Relaxed structures: P42/mnm IrO2(101) on P42/mnm ZnSb2O6(101)

2 cells of IrO2(101) on 1 of ZnSb2O6(101), with [010] along [010]; the film is strained by +4.4% and −5.0% in the plane and +0.1% along its normal. The learned potential PET-MAD placed the film on the substrate, for up to three pairs of terminations. DFT then relaxed up to 6 Å on each side of the interface, with the rest of the substrate held and the rest of the film rigid, and the same atoms of each slab alone.

The interface (20 Ir, 100 O, 20 Sb and 10 Zn atoms), relaxed in r2SCAN+rVV10:
150
Lattice="4.6675 0 0 0 10.4047 0 0 0 48" pbc="T T F"
O 4.125 0.26 7.119
O 1.108 3.724 7.278
Zn 0.16 2.076 7.522
O 3.808 7.934 8.47
O 3.279 2.698 8.688
Sb 2.13 4.41 8.73
O 1.391 6.194 8.735
Sb 4.586 9.723 8.693
O 1.143 0.91 8.867
O 3.724 5.131 9.713
Sb 4.66 6.895 9.941
O 0.959 8.677 10.059
O 3.366 10.377 10.05
Sb 2.384 1.681 10.15
O 1.4 3.418 10.254
O 3.275 7.452 11.312
O 3.745 2.321 11.402
Zn 4.654 4.18 11.481
O 0.921 5.992 11.503
Zn 2.319 9.288 11.457
O 1.42 0.755 11.607
O 3.21 4.779 12.738
Sb 0 1.361 12.845
Sb 2.334 6.563 12.845
O 3.774 9.972 12.761
O 0.93 3.102 13.011
O 1.404 8.304 13.011
O 3.264 2.036 14.076
O 3.737 7.238 14.076
Sb 2.334 3.777 14.243
Sb 0 8.979 14.243
O 0.885 0.365 14.334
O 1.449 5.567 14.334
O 3.737 4.361 15.52
O 3.264 9.564 15.52
Zn 2.334 1.015 15.63
Zn 0 6.217 15.63
O 1.404 2.87 15.739
O 0.93 8.073 15.739
O 3.783 1.665 16.925
O 3.218 6.867 16.925
Sb 0 3.455 17.016
Sb 2.334 8.657 17.016
O 0.93 5.196 17.183
O 1.404 10.398 17.183
O 3.264 4.13 18.248
O 3.737 9.332 18.248
Sb 0 0.668 18.415
Sb 2.334 5.871 18.415
O 0.885 2.458 18.506
O 1.449 7.661 18.506
O 3.264 1.253 19.692
O 3.737 6.455 19.692
Zn 2.334 3.109 19.801
Zn 0 8.311 19.801
O 1.404 4.964 19.91
O 0.93 10.166 19.91
O 3.783 3.759 21.096
O 3.218 8.961 21.096
Sb 2.334 0.346 21.188
Sb 0 5.549 21.188
O 1.404 2.087 21.354
O 0.93 7.29 21.354
O 3.737 1.021 22.419
O 3.264 6.224 22.419
Sb 4.666 2.764 22.6
Sb 2.336 7.957 22.565
O 0.88 4.561 22.689
O 1.455 9.746 22.686
O 3.753 8.534 23.818
O 3.279 3.368 23.919
Zn 0.043 0.024 23.976
Zn 2.329 5.178 24
O 0.975 1.896 24.051
O 1.419 7.03 24.064
O 3.278 0.685 25.216
O 3.724 5.776 25.338
Sb 4.624 7.532 25.273
Sb 2.349 2.485 25.428
O 0.871 9.3 25.558
O 1.377 4.19 25.679
O 3.242 8.356 26.453
Sb 2.296 10.133 26.593
O 1.299 1.401 26.654
O 3.676 3.081 26.786
O 0.797 6.631 26.816
Sb 4.637 4.758 26.954
Zn 2.447 7.21 27.674
O 3.237 5.512 28.077
O 3.27 10.335 28.203
O 0.848 4.189 28.833
O 0.928 9.348 29.114
O 1.485 1.626 29.191
O 1.518 6.878 29.292
Ir 0.02 2.577 29.844
Ir 2.304 5.209 29.84
Ir 2.268 0.05 29.888
Ir 0.033 7.886 29.958
O 3.141 3.584 30.548
O 3.797 1.027 30.664
O 3.768 6.221 30.676
O 3.157 8.857 30.652
O 1.423 4.992 31.617
O 0.724 2.474 31.682
O 1.444 10.256 31.702
O 0.75 7.64 31.757
Ir 2.293 3.401 32.393
Ir 4.617 5.981 32.443
Ir 2.296 8.623 32.442
Ir 4.612 0.81 32.454
O 3.115 1.791 33.204
O 3.784 4.371 33.208
O 3.133 6.987 33.217
O 3.79 9.595 33.226
O 0.79 0.595 34.243
O 1.453 3.193 34.219
O 0.808 5.78 34.23
O 1.455 8.396 34.243
Ir 2.292 1.574 35.006
Ir 4.625 4.174 35.005
Ir 2.292 6.777 35.006
Ir 4.625 9.377 35.005
O 3.782 2.57 35.788
O 3.135 5.172 35.787
O 3.782 7.772 35.788
O 3.135 10.374 35.787
O 1.469 1.378 36.814
O 0.779 3.979 36.813
O 1.469 6.58 36.814
O 0.779 9.181 36.813
Ir 4.641 2.34 37.592
Ir 2.274 4.942 37.593
Ir 4.641 7.543 37.592
Ir 2.274 10.145 37.593
O 3.836 0.675 38.302
O 3.082 3.278 38.305
O 3.836 5.877 38.302
O 3.082 8.48 38.305
O 0.796 2.077 39.4
O 1.451 4.679 39.4
O 0.796 7.279 39.4
O 1.451 9.882 39.4
Ir 4.518 0.407 40.121
Ir 2.396 3.008 40.122
Ir 4.518 5.609 40.121
Ir 2.396 8.21 40.122
O 3.114 1.447 40.887
O 3.801 4.047 40.884
O 3.114 6.649 40.887
O 3.801 9.25 40.884

The slab of P42/mnm ZnSb2O6(101) alone (60 O, 20 Sb and 10 Zn atoms), relaxed in r2SCAN+rVV10:
90
Lattice="4.6675 0 0 0 10.4047 0 0 0 34.56" pbc="T T F"
O 4.125 0.26 6.68
O 1.108 3.724 6.84
Zn 0.16 2.076 7.084
O 3.808 7.934 8.031
O 3.279 2.698 8.25
Sb 2.13 4.41 8.291
O 1.391 6.194 8.297
Sb 4.586 9.723 8.255
O 1.143 0.91 8.428
O 3.724 5.131 9.274
Sb 4.66 6.895 9.503
O 0.959 8.677 9.621
O 3.366 10.377 9.612
Sb 2.384 1.681 9.712
O 1.4 3.418 9.815
O 3.275 7.452 10.874
O 3.745 2.321 10.964
Zn 4.654 4.18 11.043
Zn 2.319 9.288 11.019
O 0.921 5.992 11.065
O 1.42 0.755 11.168
O 3.21 4.779 12.3
O 3.774 9.972 12.323
Sb 0 1.361 12.406
Sb 2.334 6.563 12.406
O 0.93 3.102 12.573
O 1.404 8.304 12.573
O 3.264 2.036 13.638
O 3.737 7.238 13.638
Sb 2.334 3.777 13.805
Sb 0 8.979 13.805
O 0.885 0.365 13.896
O 1.449 5.567 13.896
O 3.737 4.361 15.082
O 3.264 9.564 15.082
Zn 2.334 1.015 15.191
Zn 0 6.217 15.191
O 1.404 2.87 15.3
O 0.93 8.073 15.3
O 3.783 1.665 16.486
O 3.218 6.867 16.486
Sb 0 3.455 16.578
Sb 2.334 8.657 16.578
O 0.93 5.196 16.745
O 1.404 10.398 16.745
O 3.264 4.13 17.81
O 3.737 9.332 17.81
Sb 0 0.668 17.976
Sb 2.334 5.871 17.976
O 0.885 2.458 18.068
O 1.449 7.661 18.068
O 3.264 1.253 19.254
O 3.737 6.455 19.254
Zn 2.334 3.109 19.363
Zn 0 8.311 19.363
O 1.404 4.964 19.472
O 0.93 10.166 19.472
Sb 2.334 0.346 20.749
O 3.783 3.759 20.658
Sb 0 5.549 20.749
O 3.218 8.961 20.658
O 1.404 2.087 20.916
O 0.93 7.29 20.916
O 3.737 1.021 21.981
O 3.264 6.224 21.981
Sb 2.344 7.966 22.124
Sb 4.659 2.758 22.182
O 1.448 9.756 22.226
O 0.866 4.547 22.263
O 3.754 8.565 23.37
Zn 4.654 0.03 23.533
O 3.244 3.329 23.497
Zn 2.312 5.152 23.514
O 1.416 7.02 23.578
O 0.942 1.876 23.693
O 3.738 5.901 24.731
Sb 0.051 7.644 24.824
O 3.293 0.65 24.936
O 1.026 9.353 24.95
Sb 2.326 2.43 25.065
O 1.388 4.191 25.295
O 3.461 8.407 26.09
O 3.724 3.147 26.245
Sb 4.466 4.923 26.258
O 0.941 6.631 26.294
Sb 2.254 10.004 26.29
O 1.474 1.382 26.517
Zn 2.502 7.257 27.452
O 3.438 5.6 27.697
O 1.808 9.078 27.868

The strained slab of P42/mnm IrO2(101) alone (20 Ir and 40 O atoms), relaxed in r2SCAN+rVV10:
60
Lattice="4.6675 0 0 0 10.4047 0 0 0 25.6" pbc="T T F"
O 1.463 1.625 6.956
O 0.841 4.226 6.956
O 1.463 6.827 6.956
O 0.841 9.428 6.956
Ir 2.225 0.092 7.695
Ir 0.079 2.694 7.695
Ir 2.225 5.295 7.695
Ir 0.079 7.896 7.695
O 3.796 1.047 8.416
O 3.175 3.648 8.416
O 3.796 6.25 8.416
O 3.175 8.85 8.416
O 0.79 2.42 9.506
O 1.514 5.022 9.506
O 0.79 7.623 9.506
O 1.514 10.224 9.506
Ir 4.633 0.783 10.22
Ir 2.338 3.384 10.22
Ir 4.633 5.985 10.22
Ir 2.338 8.586 10.22
O 3.152 1.763 11.007
O 3.82 4.364 11.007
O 3.152 6.965 11.007
O 3.82 9.566 11.007
O 0.821 0.568 12.027
O 1.484 3.169 12.027
O 0.821 5.77 12.027
O 1.484 8.372 12.027
Ir 2.32 1.551 12.796
Ir 4.652 4.151 12.795
Ir 2.32 6.753 12.796
Ir 4.652 9.353 12.795
O 3.809 2.546 13.578
O 3.162 5.148 13.577
O 3.809 7.748 13.578
O 3.162 10.35 13.577
O 1.497 1.354 14.605
O 0.806 3.955 14.604
O 1.497 6.557 14.605
O 0.806 9.158 14.604
Ir 0.001 2.317 15.382
Ir 2.301 4.918 15.383
Ir 0.001 7.519 15.382
Ir 2.301 10.121 15.383
O 3.863 0.651 16.093
O 3.109 3.254 16.096
O 3.863 5.854 16.093
O 3.109 8.457 16.096
O 0.823 2.053 17.191
O 1.478 4.655 17.191
O 0.823 7.256 17.191
O 1.478 9.858 17.191
Ir 4.545 0.383 17.911
Ir 2.423 2.984 17.912
Ir 4.545 5.586 17.911
Ir 2.423 8.186 17.912
O 3.141 1.423 18.677
O 3.829 4.024 18.675
O 3.141 6.625 18.677
O 3.829 9.226 18.675
